Relaxed structures: Cu(001) on TaN-ended Ta2N(11−21) (ε-Fe2N structure)

The metal film is strained to fit the substrate, and the learned potential PET-MAD placed it. DFT then relaxed the substrate's upper half and the film's two nearest planes, with the rest of the film rigid.

The substrate's slab alone (24 N and 48 Ta atoms), relaxed in r2SCAN+rVV10:
72
Lattice="7.2167 0 0 -2.8489 14.1494 0 0 0 26.6163" pbc="T T F"
N 6.233 2.823 5.509
N 2.696 5.732 5.5
N 4.808 9.898 5.509
N 1.272 12.807 5.5
N 2.428 1.993 6.25
N -0.888 6.657 6.272
Ta 1.23 6.898 6.319
N 1.003 9.068 6.25
N -2.313 13.731 6.272
Ta -0.195 13.973 6.319
Ta 4.594 2.221 6.433
Ta -0.627 4.531 6.443
Ta 3.169 9.295 6.433
Ta -2.051 11.605 6.443
Ta 0.334 1.699 6.528
Ta -1.09 8.774 6.528
Ta 2.252 4.109 6.603
Ta 4.216 6.408 6.634
Ta 0.828 11.184 6.603
Ta 2.791 13.482 6.634
N 4.171 0.513 7.636
N 2.747 7.588 7.636
Ta 4.566 4.19 8.512
Ta 3.141 11.264 8.512
Ta 2.63 1.798 8.577
Ta -0.744 6.535 8.568
Ta 1.205 8.873 8.577
Ta -2.169 13.609 8.568
N 2.437 3.913 8.749
N 1.012 10.988 8.749
Ta 5.608 1.317 8.951
Ta 0.323 3.675 8.95
Ta 2.253 6.033 8.95
Ta 4.183 8.392 8.951
Ta -1.102 10.75 8.95
Ta 0.828 13.107 8.95
N 2.186 0.202 9.929
N 6.064 4.921 9.909
N 0.762 7.277 9.929
N 4.639 11.996 9.909
Ta 0.672 1.397 10.906
Ta 2.636 3.751 10.883
Ta 4.545 6.093 10.89
Ta -0.752 8.472 10.906
Ta 1.211 10.826 10.883
Ta 3.121 13.168 10.89
N 5.786 1.165 11.14
N 4.362 8.239 11.14
Ta 5.628 3.311 11.245
Ta 4.204 10.386 11.245
Ta 3.678 0.937 11.301
Ta 0.318 5.659 11.281
Ta 2.253 8.011 11.301
Ta -1.107 12.733 11.281
N 2.136 2.181 12.268
N 0.711 9.256 12.268
Ta 6.002 1.037 13.228
Ta 0.628 3.438 13.153
Ta 2.575 5.771 13.171
Ta 4.577 8.111 13.228
Ta -0.796 10.513 13.153
Ta 1.151 12.846 13.171
Ta 1.605 0.533 13.449
Ta 3.693 3.016 13.411
Ta 5.526 5.312 13.439
Ta 0.18 7.608 13.449
Ta 2.268 10.091 13.411
Ta 4.101 12.387 13.439
N 5.766 3.152 13.602
N 0.449 5.518 13.586
N 4.342 10.226 13.602
N -0.975 12.593 13.586

The strained film alone (64 Cu atoms), relaxed in r2SCAN+rVV10:
64
Lattice="7.2167 0 0 -2.8489 14.1494 0 0 0 26.6163" pbc="T T F"
Cu 2.52 0.312 15.826
Cu 6.129 0.312 15.826
Cu 0.811 2.081 15.826
Cu 4.42 2.081 15.826
Cu 2.71 3.849 15.826
Cu 6.319 3.849 15.826
Cu 1.001 5.618 15.826
Cu 4.609 5.618 15.826
Cu -0.708 7.387 15.826
Cu 2.9 7.387 15.826
Cu 1.191 9.155 15.826
Cu 4.799 9.155 15.826
Cu -0.518 10.924 15.826
Cu 3.09 10.924 15.826
Cu -2.228 12.693 15.826
Cu 1.381 12.693 15.826
Cu 0.716 0.313 17.557
Cu 4.325 0.313 17.557
Cu 2.616 2.082 17.557
Cu 6.224 2.082 17.557
Cu 0.906 3.85 17.557
Cu 4.515 3.85 17.557
Cu -0.803 5.619 17.557
Cu 2.805 5.619 17.557
Cu 1.096 7.388 17.557
Cu 4.705 7.388 17.557
Cu -0.613 9.156 17.557
Cu 2.995 9.156 17.557
Cu 1.286 10.925 17.557
Cu 4.894 10.925 17.557
Cu -0.423 12.694 17.557
Cu 3.185 12.694 17.557
Cu 2.521 0.314 19.367
Cu 6.13 0.314 19.367
Cu 0.812 2.083 19.367
Cu 4.42 2.083 19.367
Cu 2.711 3.851 19.367
Cu 6.319 3.851 19.367
Cu 1.002 5.62 19.367
Cu 4.61 5.62 19.367
Cu -0.707 7.389 19.367
Cu 2.901 7.389 19.367
Cu 1.192 9.157 19.367
Cu 4.8 9.157 19.367
Cu -0.517 10.926 19.367
Cu 3.091 10.926 19.367
Cu -2.227 12.695 19.367
Cu 1.382 12.695 19.367
Cu 0.717 0.314 21.147
Cu 4.325 0.314 21.147
Cu 2.616 2.083 21.147
Cu 6.225 2.083 21.147
Cu 0.907 3.851 21.147
Cu 4.515 3.851 21.147
Cu -0.802 5.62 21.147
Cu 2.806 5.62 21.147
Cu 1.097 7.389 21.147
Cu 4.705 7.389 21.147
Cu -0.612 9.157 21.147
Cu 2.996 9.157 21.147
Cu 1.287 10.926 21.147
Cu 4.895 10.926 21.147
Cu -0.423 12.695 21.147
Cu 3.186 12.695 21.147
